Relaxed structures from a DFT study of an N vacancy near the interface of pseudomorphic Al0.25Ga0.75N on GaN(0001)

They can include metastable forms and reference structures, such as a clean host or a free molecule. Learned potentials proposed many of the starting structures, and made any amorphous part.

A periodic cell (Al40Ga280N319, charge +3), relaxed in HSE06:
639
Lattice="12.7344 11.0283 0 -12.7344 11.0283 0 0 0 25.7721" pbc="T T T"
N -0.002 1.841 0.706
N -4.779 4.596 0.707
N -1.591 4.595 0.706
N 1.59 4.593 0.707
N 4.779 4.592 0.704
N -6.368 7.357 0.659
N -3.185 7.359 0.704
N -0.001 7.351 0.663
N 3.183 7.354 0.707
N 6.366 7.352 0.663
N -11.142 10.109 0.707
N -7.964 10.107 0.717
N -4.775 10.104 0.711
N -1.592 10.108 0.717
N 1.593 10.109 0.708
N 4.772 10.108 0.706
N 7.96 10.109 0.707
N 11.139 10.109 0.706
N -9.548 12.864 0.659
N -6.372 12.87 0.711
N -3.174 12.872 0.676
N -0.004 12.869 0.704
N 3.183 12.866 0.662
N 6.367 12.87 0.707
N 9.549 12.868 0.662
N -4.777 15.624 0.717
N -1.592 15.62 0.704
N 1.589 15.622 0.707
N 4.776 15.622 0.706
N -3.184 18.383 0.708
N -0.001 18.381 0.662
N 3.182 18.382 0.707
Ga -3.185 3.667 1.339
Ga 3.175 3.673 1.345
Ga -4.782 6.427 1.345
Ga -1.58 6.427 1.345
Ga 1.589 6.434 1.341
Ga 4.778 6.448 1.345
Ga 0.016 9.174 1.347
Ga 6.367 9.191 1.338
Ga -11.152 11.947 1.344
Ga 1.61 11.946 1.345
Ga 4.774 11.95 1.338
Ga -4.767 11.953 1.335
Ga 7.963 11.951 1.337
Ga 11.132 11.951 1.338
Ga 3.185 14.697 1.34
Ga -4.782 17.485 1.347
Ga -1.586 17.478 1.345
Ga 1.583 17.464 1.341
Ga 4.77 17.455 1.344
Ga -0.007 20.215 1.34
Ga -0.003 3.675 1.353
Ga -9.57 9.181 1.36
Ga -6.404 9.165 1.377
Ga -3.149 9.172 1.389
Ga 3.188 9.192 1.353
Ga 9.549 9.197 1.351
Ga -8 11.929 1.377
Ga -1.56 11.927 1.382
Ga -6.366 14.745 1.389
Ga -3.185 14.743 1.382
Ga 0.008 14.709 1.36
Ga 6.366 14.701 1.352
N -3.185 3.676 3.29
N 0 3.677 3.298
N 3.185 3.673 3.292
N -4.778 6.437 3.291
N -1.592 6.436 3.292
N 1.589 6.434 3.291
N 4.777 6.432 3.292
N -9.551 9.191 3.302
N -6.368 9.19 3.304
N -3.184 9.192 3.311
N -0.001 9.188 3.295
N 3.182 9.19 3.299
N 6.366 9.188 3.29
N 9.55 9.19 3.298
N -11.14 11.949 3.292
N -7.961 11.948 3.304
N -4.774 11.949 3.269
N -1.594 11.947 3.307
N 1.591 11.949 3.292
N 4.772 11.949 3.29
N 7.96 11.949 3.29
N 11.14 11.949 3.29
N -6.367 14.704 3.311
N -3.185 14.703 3.307
N -0.003 14.704 3.301
N 3.182 14.703 3.291
N 6.366 14.706 3.298
N -4.778 17.462 3.294
N -1.591 17.461 3.292
N 1.589 17.463 3.291
N 4.777 17.464 3.292
N -0.001 20.217 3.291
Ga -0.004 1.838 3.936
Ga -4.776 4.592 3.936
Ga -1.594 4.593 3.937
Ga 1.589 4.597 3.938
Ga 4.766 4.6 3.947
Ga -6.369 7.343 3.949
Ga -3.185 7.343 3.946
Ga 0.001 7.349 3.943
Ga 3.182 7.353 3.938
Ga 6.365 7.357 3.942
Ga -11.148 10.11 3.94
Ga -4.777 10.11 3.948
Ga 1.594 10.109 3.94
Ga 4.777 10.111 3.935
Ga 7.957 10.111 3.934
Ga 11.141 10.111 3.935
Ga -9.56 12.87 3.95
Ga -6.368 12.865 3.948
Ga 0.008 12.87 3.949
Ga 3.186 12.867 3.94
Ga 6.367 12.865 3.934
Ga 9.549 12.866 3.937
Ga -1.586 15.63 3.949
Ga 1.595 15.625 3.938
Ga 4.774 15.621 3.937
Ga -3.184 18.384 3.94
Ga 0 18.383 3.941
Ga 3.181 18.377 3.94
Ga -7.967 10.106 3.954
Ga -1.584 10.104 3.956
Ga -3.184 12.867 3.951
Ga -4.776 15.634 3.956
N 0 1.838 5.886
N -4.776 4.597 5.886
N -1.593 4.596 5.886
N 1.592 4.595 5.887
N 4.775 4.594 5.892
N -6.368 7.353 5.893
N -3.185 7.353 5.891
N -0.001 7.352 5.89
N 3.183 7.351 5.887
N 6.366 7.351 5.89
N -11.143 10.11 5.888
N -7.959 10.11 5.895
N -4.777 10.113 5.89
N -1.593 10.109 5.896
N 1.59 10.11 5.889
N 4.774 10.109 5.886
N 7.957 10.109 5.885
N 11.142 10.11 5.886
N -9.551 12.867 5.893
N -6.365 12.864 5.89
N -3.187 12.865 5.892
N -0.002 12.866 5.893
N 3.182 12.866 5.888
N 6.366 12.867 5.885
N 9.55 12.867 5.887
N -4.776 15.623 5.896
N -1.593 15.623 5.893
N 1.59 15.623 5.888
N 4.774 15.625 5.886
N -3.185 18.379 5.889
N -0.001 18.38 5.889
N 3.183 18.381 5.889
Ga -3.185 3.676 6.527
Ga -0.002 3.676 6.529
Ga 3.181 3.678 6.534
Ga -4.776 6.43 6.534
Ga -1.592 6.432 6.532
Ga 1.592 6.433 6.53
Ga 4.774 6.435 6.532
Ga -9.555 9.189 6.534
Ga -6.368 9.19 6.537
Ga -3.185 9.189 6.537
Ga 0.002 9.189 6.535
Ga 3.184 9.191 6.529
Ga 6.366 9.193 6.528
Ga 9.549 9.192 6.528
Ga -11.146 11.947 6.532
Ga -7.961 11.948 6.537
Ga -4.777 11.947 6.542
Ga -1.591 11.948 6.537
Ga 1.593 11.947 6.533
Ga 4.776 11.947 6.527
Ga 7.958 11.948 6.526
Ga 11.141 11.947 6.527
Ga -6.369 14.705 6.537
Ga -3.184 14.706 6.537
Ga 0.001 14.706 6.535
Ga 3.183 14.705 6.529
Ga 6.366 14.704 6.527
Ga -4.776 17.465 6.535
Ga -1.593 17.464 6.533
Ga 1.59 17.461 6.53
Ga 4.773 17.46 6.532
Ga -0.003 20.22 6.529
N -3.185 3.677 8.479
N -0.001 3.677 8.482
N 3.183 3.676 8.484
N -4.776 6.434 8.483
N -1.594 6.434 8.482
N 1.591 6.433 8.481
N 4.774 6.432 8.482
N -9.551 9.191 8.486
N -6.367 9.192 8.486
N -3.186 9.191 8.488
N -0.002 9.191 8.484
N 3.182 9.19 8.482
N 6.366 9.19 8.479
N 9.55 9.19 8.482
N -11.143 11.947 8.482
N -7.958 11.948 8.486
N -4.777 11.947 8.489
N -1.594 11.948 8.486
N 1.59 11.947 8.483
N 4.774 11.947 8.479
N 7.958 11.947 8.478
N 11.142 11.947 8.479
N -6.368 14.703 8.488
N -3.185 14.703 8.486
N -0.001 14.704 8.487
N 3.182 14.705 8.48
N 6.366 14.705 8.481
N -4.776 17.461 8.484
N -1.593 17.461 8.483
N 1.591 17.461 8.481
N 4.774 17.462 8.482
N -0.001 20.219 8.48
Ga -0.002 1.837 9.119
Ga -4.775 4.594 9.119
Ga -1.595 4.595 9.119
Ga 1.59 4.596 9.12
Ga 4.773 4.597 9.123
Ga -6.369 7.351 9.12
Ga -3.185 7.35 9.123
Ga -0.001 7.351 9.119
Ga 3.182 7.351 9.12
Ga 6.366 7.354 9.118
Ga -11.146 10.11 9.121
Ga -7.959 10.11 9.125
Ga -4.778 10.11 9.128
Ga -1.592 10.11 9.125
Ga 1.591 10.11 9.121
Ga 4.776 10.11 9.118
Ga 7.957 10.111 9.117
Ga 11.142 10.111 9.118
Ga -9.553 12.866 9.121
Ga -6.369 12.865 9.128
Ga -3.184 12.867 9.126
Ga 0 12.865 9.123
Ga 3.184 12.867 9.117
Ga 6.366 12.865 9.117
Ga 9.549 12.866 9.114
Ga -4.775 15.625 9.125
Ga -1.594 15.625 9.124
Ga 1.593 15.624 9.121
Ga 4.774 15.623 9.119
Ga -3.185 18.381 9.121
Ga -0.001 18.381 9.118
Ga 3.182 18.379 9.121
N -0.001 1.836 11.074
N -4.774 4.596 11.074
N -1.595 4.597 11.074
N 1.593 4.597 11.075
N 4.773 4.596 11.079
N 3.182 7.349 11.075
N -6.368 7.353 11.073
N -3.185 7.35 11.079
N -0.001 7.352 11.071
N 6.366 7.352 11.07
N -11.146 10.111 11.075
N -7.957 10.111 11.081
N -4.779 10.112 11.084
N -1.592 10.111 11.081
N 1.588 10.111 11.076
N 4.777 10.111 11.073
N 7.955 10.111 11.073
N 11.144 10.111 11.073
N -9.551 12.866 11.073
N -6.367 12.863 11.084
N -3.186 12.866 11.079
N -0.002 12.863 11.079
N 3.182 12.866 11.069
N 6.366 12.864 11.072
N 9.549 12.866 11.067
N -4.774 15.624 11.081
N -1.596 15.624 11.079
N 1.593 15.625 11.075
N 4.772 15.625 11.074
N -3.185 18.378 11.075
N -0.001 18.38 11.07
N 3.182 18.378 11.076
Ga -3.185 3.673 11.71
Ga -0.002 3.676 11.699
Ga 3.181 3.675 11.712
Ga -4.779 6.432 11.711
Ga -1.59 6.433 11.711
Ga 1.589 6.434 11.711
Ga 4.776 6.436 11.711
Ga -9.554 9.189 11.7
Ga -6.368 9.187 11.716
Ga -3.185 9.189 11.706
Ga 0 9.187 11.712
Ga 3.183 9.191 11.699
Ga 6.366 9.189 11.71
Ga 9.549 9.192 11.698
Ga -11.144 11.948 11.711
Ga -7.963 11.949 11.716
Ga -4.775 11.949 11.72
Ga -1.594 11.949 11.717
Ga 1.594 11.948 11.711
Ga 4.773 11.948 11.71
Ga 7.96 11.949 11.709
Ga 11.138 11.949 11.709
Ga -6.369 14.705 11.706
Ga -3.184 14.702 11.717
Ga 0 14.705 11.7
Ga 3.183 14.702 11.71
Ga 6.366 14.703 11.698
Ga -4.779 17.465 11.711
Ga -1.591 17.464 11.711
Ga 1.588 17.463 11.711
Ga 4.775 17.461 11.711
Ga -0.002 20.217 11.71
N -0.002 3.676 13.648
N -9.553 9.19 13.65
N 3.183 9.19 13.648
N 9.549 9.191 13.647
N 0 14.705 13.65
N 6.366 14.704 13.647
N -3.185 3.641 13.671
N 3.181 3.642 13.674
N -4.807 6.449 13.673
N -1.563 6.45 13.673
N 1.561 6.451 13.673
N 4.804 6.451 13.673
N -6.367 9.156 13.682
N -3.187 9.191 13.659
N -0.001 9.155 13.674
N 6.366 9.156 13.671
N -11.115 11.965 13.673
N -7.989 11.966 13.682
N -4.747 11.965 13.689
N -1.624 11.966 13.683
N 1.621 11.964 13.673
N 4.744 11.965 13.671
N 7.988 11.965 13.67
N 11.111 11.965 13.671
N -6.369 14.703 13.659
N -3.184 14.668 13.683
N 3.182 14.669 13.672
N -4.807 17.48 13.674
N -1.563 17.48 13.673
N 1.56 17.479 13.673
N 4.804 17.478 13.673
N -0.002 20.184 13.672
Ga -0.004 1.84 14.283
Ga -4.778 4.591 14.283
Ga -1.592 4.592 14.283
Ga 1.587 4.595 14.283
Ga 4.772 4.598 14.283
Al -6.369 7.347 14.27
Ga -3.185 7.348 14.283
Al -0.001 7.351 14.271
Ga 3.182 7.355 14.283
Al 6.365 7.355 14.27
Ga -11.145 10.109 14.283
Ga -7.966 10.106 14.281
Ga -4.775 10.108 14.292
Ga -1.591 10.107 14.283
Ga 1.594 10.108 14.283
Ga 4.774 10.109 14.283
Ga 7.959 10.11 14.283
Ga 11.139 10.109 14.283
Al -9.557 12.868 14.27
Ga -6.369 12.869 14.292
Al -3.184 12.867 14.281
Ga 0.003 12.87 14.283
Al 3.184 12.866 14.27
Ga 6.367 12.867 14.282
Al 9.549 12.866 14.269
Ga -4.778 15.627 14.283
Ga -1.588 15.626 14.283
Ga 1.591 15.623 14.283
Ga 4.776 15.62 14.283
Ga -3.185 18.385 14.283
Al -0.001 18.382 14.27
Ga 3.182 18.38 14.283
N -0.004 1.873 16.243
N -4.807 4.576 16.243
N -1.563 4.576 16.243
N 1.559 4.578 16.244
N 4.801 4.58 16.245
N -6.369 7.347 16.169
N -3.185 7.382 16.245
N -0.001 7.351 16.17
N 3.181 7.388 16.244
N 6.365 7.354 16.169
N -11.115 10.092 16.244
N -7.995 10.089 16.245
N -1.62 10.09 16.246
N 1.622 10.092 16.244
N 4.744 10.092 16.242
N 7.988 10.092 16.242
N 11.11 10.092 16.242
N -9.557 12.868 16.169
N -3.187 12.865 16.193
N 0.003 12.903 16.245
N 3.184 12.866 16.168
N 6.366 12.901 16.242
N 9.549 12.866 16.166
N -4.807 15.61 16.246
N -1.559 15.609 16.245
N 1.562 15.606 16.244
N 4.805 15.604 16.243
N -3.184 18.417 16.244
N 0 18.382 16.168
N 3.182 18.414 16.244
N -4.747 10.094 16.27
N -6.367 12.9 16.27
Ga -3.185 3.665 16.839
Al -0.003 3.675 16.836
Ga 3.178 3.671 16.838
Ga -4.783 6.431 16.838
Ga -1.583 6.432 16.839
Ga 1.584 6.437 16.839
Ga 4.78 6.443 16.838
Al -9.56 9.186 16.835
Ga -6.381 9.17 16.826
Al -3.174 9.18 16.828
Ga 0.005 9.178 16.838
Al 3.185 9.191 16.836
Ga 6.366 9.186 16.84
Al 9.549 9.194 16.836
Ga -7.983 11.946 16.826
Ga -1.585 11.947 16.83
Ga -11.145 11.95 16.838
Ga -4.769 11.952 16.846
Ga 1.604 11.951 16.838
Ga 4.77 11.951 16.839
Ga 7.964 11.951 16.839
Ga 11.131 11.951 16.839
Al -6.371 14.719 16.828
Ga -3.182 14.712 16.83
Al 0.003 14.707 16.836
Ga 3.183 14.695 16.838
Al 6.366 14.701 16.836
Ga -4.784 17.474 16.838
Ga -1.585 17.472 16.838
Ga 1.582 17.465 16.839
Ga 4.777 17.459 16.838
Ga -0.005 20.212 16.838
N -0.001 3.675 18.733
N -9.557 9.188 18.734
N -3.17 9.177 18.731
N 3.184 9.192 18.733
N 9.549 9.192 18.732
N -6.372 14.724 18.731
N 0 14.706 18.735
N 6.366 14.703 18.733
N -3.185 3.638 18.801
N 3.181 3.64 18.805
N -4.809 6.45 18.805
N -1.557 6.447 18.804
N 1.559 6.452 18.802
N 4.806 6.458 18.803
N -6.384 9.138 18.799
N 0.002 9.151 18.804
N 6.367 9.155 18.801
N -11.119 11.965 18.802
N -8.013 11.96 18.799
N -1.608 11.962 18.799
N 1.629 11.964 18.802
N 4.744 11.965 18.8
N 7.99 11.966 18.8
N 11.106 11.966 18.8
N -3.18 14.684 18.799
N 3.181 14.665 18.801
N -4.809 17.484 18.804
N -1.56 17.486 18.803
N 1.557 17.48 18.802
N 4.801 17.474 18.802
N -0.003 20.183 18.801
N -4.745 11.965 18.889
Ga -4.772 10.036 19.33
Ga -6.429 12.908 19.33
Al -3.132 12.897 19.348
Ga -0.01 1.845 19.397
Ga -4.783 4.583 19.399
Ga -1.587 4.584 19.398
Ga 1.578 4.593 19.398
Ga 4.766 4.608 19.397
Al -6.375 7.331 19.396
Ga -3.179 7.338 19.397
Al 0.002 7.349 19.398
Ga 3.18 7.365 19.397
Al 6.366 7.359 19.398
Ga -11.145 10.105 19.397
Ga -7.981 10.097 19.391
Ga -1.586 10.101 19.394
Ga 1.603 10.104 19.397
Ga 4.77 10.107 19.399
Ga 7.964 10.109 19.399
Ga 11.132 10.108 19.399
Al -9.574 12.87 19.396
Ga 0.019 12.878 19.395
Al 3.19 12.865 19.397
Ga 6.368 12.871 19.399
Al 9.547 12.865 19.399
Ga -4.78 15.635 19.394
Ga -1.573 15.635 19.395
Ga 1.59 15.622 19.398
Ga 4.78 15.611 19.397
Ga -3.185 18.396 19.397
Al 0.001 18.386 19.397
Ga 3.178 18.383 19.398
N -6.371 7.347 21.295
N -0.001 7.353 21.294
N 6.367 7.353 21.294
N -9.558 12.867 21.294
N -3.158 12.882 21.285
N 3.187 12.866 21.291
N 9.548 12.867 21.292
N 0.001 18.383 21.291
N -0.006 1.876 21.36
N -4.809 4.576 21.363
N -1.561 4.574 21.361
N 1.557 4.577 21.364
N 4.806 4.577 21.366
N -3.185 7.389 21.366
N 3.181 7.391 21.361
N -11.112 10.091 21.362
N -7.993 10.09 21.366
N -4.749 10.068 21.36
N -1.627 10.093 21.368
N 1.622 10.089 21.362
N 4.742 10.09 21.362
N 7.99 10.092 21.362
N 11.108 10.091 21.362
Ga -4.779 11.946 21.407
N -6.391 12.911 21.36
N 0.003 12.905 21.365
N 6.367 12.903 21.361
N -4.807 15.602 21.368
N -1.558 15.608 21.365
N 1.56 15.605 21.363
N 4.806 15.6 21.361
N -3.186 18.419 21.363
N 3.182 18.418 21.363
Ga -6.391 9.162 21.941
Al -3.17 9.179 21.948
Ga -7.995 11.942 21.941
Ga -1.574 11.944 21.946
Al -6.37 14.723 21.948
Ga -3.179 14.723 21.946
Ga -3.185 3.663 21.962
Al -0.003 3.673 21.962
Ga 3.175 3.673 21.957
Ga -4.784 6.426 21.958
Ga -1.578 6.427 21.953
Ga 1.586 6.438 21.961
Ga 4.78 6.45 21.953
Al -9.565 9.184 21.963
Ga 0.01 9.176 21.962
Al 3.187 9.192 21.962
Ga 6.368 9.188 21.962
Al 9.548 9.196 21.963
Ga -11.154 11.948 21.954
Ga 1.614 11.947 21.952
Ga 4.773 11.95 21.961
Ga 7.965 11.952 21.963
Ga 11.128 11.951 21.961
Al 0.006 14.709 21.959
Ga 3.184 14.692 21.96
Al 6.366 14.7 21.963
Ga -4.784 17.479 21.962
Ga -1.584 17.481 21.952
Ga 1.581 17.466 21.96
Ga 4.77 17.452 21.955
Ga -0.006 20.213 21.961
N -3.184 3.637 23.922
N 3.186 3.634 23.925
N 0.002 3.672 23.859
N -1.543 6.443 23.916
N -4.812 6.456 23.925
N 1.56 6.454 23.922
N 4.809 6.471 23.916
N -6.395 9.129 23.914
N -9.552 9.191 23.862
N -3.17 9.19 23.856
N -0.004 9.152 23.925
N 3.184 9.192 23.858
N 6.368 9.152 23.922
N 9.547 9.193 23.859
N -11.132 11.959 23.915
N -8.026 11.955 23.914
N -1.602 11.959 23.916
N 1.648 11.956 23.915
N 4.747 11.965 23.921
N 7.992 11.968 23.921
N 11.1 11.967 23.921
N -6.361 14.717 23.856
N -3.179 14.69 23.916
N -0.003 14.704 23.863
N 3.178 14.658 23.921
N 6.365 14.704 23.86
N -4.811 17.478 23.925
N -1.557 17.507 23.915
N 1.551 17.482 23.921
N 4.788 17.465 23.916
N -0.003 20.184 23.92
Ga -0.022 1.841 24.528
Ga -4.782 4.576 24.529
Ga -1.585 4.576 24.528
Ga 1.574 4.598 24.529
Ga 4.732 4.656 24.532
Al -6.404 7.284 24.538
Ga -3.154 7.283 24.532
Al 0.008 7.348 24.539
Ga 3.177 7.371 24.529
Al 6.369 7.366 24.539
Ga -11.152 10.103 24.529
Ga 1.606 10.1 24.53
Ga 4.775 10.109 24.527
Ga 7.961 10.113 24.527
Ga 11.132 10.111 24.527
Al -9.628 12.87 24.539
Ga 0.088 12.879 24.531
Al 3.203 12.863 24.537
Ga 6.371 12.868 24.527
Al 9.545 12.864 24.536
Ga 1.601 15.628 24.53
Ga 4.774 15.602 24.528
Ga -1.539 15.694 24.531
Ga -3.188 18.403 24.53
Al 0.005 18.397 24.537
Ga 3.171 18.379 24.529
Ga -7.993 10.091 24.554
Ga -1.572 10.099 24.552
Ga -4.775 15.648 24.553
Ga -4.775 9.678 24.663
Ga -6.74 13.083 24.663
Al -2.776 13.102 24.693
